Relaxed structures from a DFT study of the aqueous cleavage of the Si-O bond of Si(OH)3-OGa(OH)2(H2O) (a cluster model of a silicate of Ga) by HF with H3O⁺; 3 further explicit waters, its parts already together

They can include metastable forms and fragments. Learned potentials proposed many of the starting structures.

The reactants' complex (1 F, 1 Ga, 17 H, 11 O and 1 Si atoms, charge +1, singlet), relaxed in B3LYP-D4 in a continuum of water:
31
pbc="F F F"
O 1.862 -1.009 2.222
Ga 0.63 -1.146 0.766
O 0.213 -2.873 0.364
O -0.998 -0.362 1.426
O 1.317 -0.05 -0.511
Si 0.795 1.035 -1.574
O 0.444 2.409 -0.727
O 1.907 1.319 -2.743
O -0.587 0.597 -2.343
F -0.643 -1.831 -3.444
O -2.599 -0.31 -0.633
O 1.979 1.329 3.133
O -1.682 -2.759 -1.52
O -0.303 2.122 1.885
H 1.732 -1.64 2.951
H 0.983 -3.387 0.073
H -1.712 -0.338 0.708
H -0.845 0.598 1.699
H 0.161 3.201 -1.21
H -1.104 -2.282 -2.589
H 1.179 1.747 2.724
H 2.741 1.82 2.789
H 2.82 1.514 -2.48
H -3.467 0.122 -0.621
H -2.043 0.177 -1.286
H -0.577 -0.246 -2.859
H 1.956 -0.046 2.63
H -0.969 -2.892 -0.831
H -2.207 -1.998 -1.178
H -0.078 2.375 0.956
H -0.907 2.801 2.223

The products' complex (1 F, 1 Ga, 17 H, 11 O and 1 Si atoms, charge +1, singlet), relaxed in B3LYP-D4 in a continuum of water:
31
pbc="F F F"
O -0.616 -0.625 1.697
Ga -1.988 0.29 0.739
O -3.657 -0.189 1.253
O -1.614 2.142 1.184
O -1.618 0.143 -1.058
Si 1.931 -0.238 -1.687
O 2.334 -0.837 -0.229
O 1.513 -1.442 -2.686
O 0.831 0.959 -1.587
F 3.232 0.436 -2.346
O 0.75 2.798 0.421
O -0.885 -2.359 -1.836
O 0.313 -2.753 0.607
O 1.65 0.698 1.895
H 0.221 -0.088 1.858
H -3.741 -0.247 2.217
H -0.69 2.481 0.904
H -1.761 2.399 2.111
H 1.174 -2.361 0.36
H 0.647 -1.889 -2.495
H -0.126 0.689 -1.431
H 0.878 2.286 -0.415
H -2.295 0.553 -1.62
H 0.989 3.72 0.237
H 2.2 -0.271 0.573
H -1.32 -1.497 -1.613
H -1.521 -2.869 -2.36
H -0.172 -2.807 -0.251
H -0.3 -1.514 1.285
H 2.151 0.785 2.721
H 1.49 1.607 1.551

An intermediate (1 F, 1 Ga, 17 H, 11 O and 1 Si atoms, charge +1, singlet), relaxed in B3LYP-D4 in a continuum of water:
31
pbc="F F F"
O 2.065 -1.255 2.195
Ga 0.443 -1.069 1.187
O -0.709 -2.483 1.253
O -0.333 0.53 2.004
O 0.896 -0.552 -0.475
Si 0.831 0.918 -1.216
O 1.143 1.792 0.32
O -0.672 1.698 -1.342
O 2.195 1.602 -1.898
F 0.484 0.113 -2.769
O -2.57 -1.687 -0.331
O 3.268 0.92 1.761
O -1.418 -1.78 -2.602
O -2.507 0.8 0.45
H 1.968 -1.445 3.145
H -0.975 -2.739 2.15
H -1.271 0.649 1.69
H 0.188 1.245 1.5
H 1.117 2.757 0.24
H -0.713 -1.095 -2.689
H 2.571 1.336 1.182
H 4.052 0.819 1.2
H -1.111 1.534 -2.19
H -1.898 -2.1 0.326
H -2.644 -0.711 -0.056
H 2.33 1.354 -2.824
H 2.65 -0.395 2.083
H -2.123 -1.708 -1.266
H -2.021 -1.634 -3.348
H -1.926 1.25 -0.221
H -3.308 1.338 0.542

An intermediate (1 F, 1 Ga, 17 H, 11 O and 1 Si atoms, charge +1, singlet), relaxed in B3LYP-D4 in a continuum of water:
31
pbc="F F F"
O 2.189 -0.988 2.258
Ga 0.663 -1.038 1.245
O -0.283 -2.611 0.99
O -0.658 0.061 2.215
O 0.958 -0.336 -0.398
Si 0.719 0.983 -1.298
O 0.899 2.089 0.295
O -0.813 1.669 -1.383
O 2.014 1.827 -1.904
F 0.482 0.115 -2.771
O -2.277 -1.987 -0.4
O 2.926 1.577 1.834
O -1.402 -1.848 -2.807
O -2.486 0.522 0.414
H 2.059 -1.3 3.167
H -0.492 -3.083 1.811
H -1.438 0.312 1.623
H -0.297 0.89 2.576
H 0.825 3.047 0.155
H -0.673 -1.189 -2.836
H 1.726 1.93 0.867
H 3.777 1.59 1.37
H -1.259 1.511 -2.23
H -1.931 -1.946 -1.367
H -1.476 -2.312 0.201
H 2.26 1.579 -2.808
H 2.766 0.625 2.071
H -2.465 -1.04 -0.116
H -1.006 -2.685 -3.1
H -1.979 1.06 -0.249
H -3.328 0.975 0.576

An intermediate (1 F, 1 Ga, 17 H, 11 O and 1 Si atoms, charge +1, singlet), relaxed in B3LYP-D4 in a continuum of water:
31
pbc="F F F"
O 1.205 0.137 2.36
Ga 1.618 0.304 0.494
O 1.543 2.071 -0.036
O 3.081 -0.748 0.245
O 0.035 -0.348 -0.331
Si -1.48 0.396 -0.969
O -0.545 1.8 -1.341
O -2.156 0.324 0.555
O -1.591 -0.87 -2.033
F -2.823 1.192 -1.629
O -1.541 3.929 -2.326
O -0.171 -2.808 0.57
O 2.447 -3.331 0.854
O -0.979 -1.065 2.581
H 0.278 -0.348 2.53
H 2.336 2.378 -0.504
H 2.759 -2.425 0.596
H 3.446 -0.661 -0.65
H 0.374 2.017 -0.862
H -3.065 0.654 0.62
H -2.371 -0.842 -2.607
H -2.319 4.247 -1.839
H -0.089 -1.319 -0.091
H -0.9 4.658 -2.279
H -0.981 2.65 -1.724
H -0.766 -1.87 2.057
H -0.659 -3.494 0.091
H 0.77 -3.125 0.65
H 2.838 -3.932 0.202
H -1.517 -0.534 1.942
H 1.222 0.962 2.875

An intermediate (1 F, 1 Ga, 17 H, 11 O and 1 Si atoms, charge +1, singlet), relaxed in B3LYP-D4 in a continuum of water:
31
pbc="F F F"
O -1.718 -2.172 1.816
Ga -0.379 -1.28 0.998
O 0.199 -2.06 -0.643
O 1.207 -0.993 2.016
O -0.899 0.481 0.6
Si -0.14 2.127 0.839
O 0.68 1.932 -0.614
O 0.566 1.508 2.238
O -1.68 2.756 0.83
F 0.574 3.661 1.109
O -1.892 -2.214 -2.125
O 1.894 -0.301 -1.525
O -2.809 0.253 -1.249
O 3.317 -1.268 0.597
H -1.528 -3.118 1.916
H -0.587 -2.176 -1.29
H 2.086 -1.117 1.49
H 1.152 -0.02 2.267
H 1.225 2.697 -0.855
H 1.136 2.137 2.706
H -1.71 3.721 0.902
H -1.632 0.476 -0.079
H 4.054 -0.709 0.89
H -1.734 -2.219 -3.082
H -2.301 -1.338 -1.927
H 2.124 -0.212 -2.462
H 1.454 0.547 -1.25
H -2.821 0.971 -1.903
H -3.703 0.246 -0.867
H 2.994 -0.869 -0.247
H 0.869 -1.45 -1.097
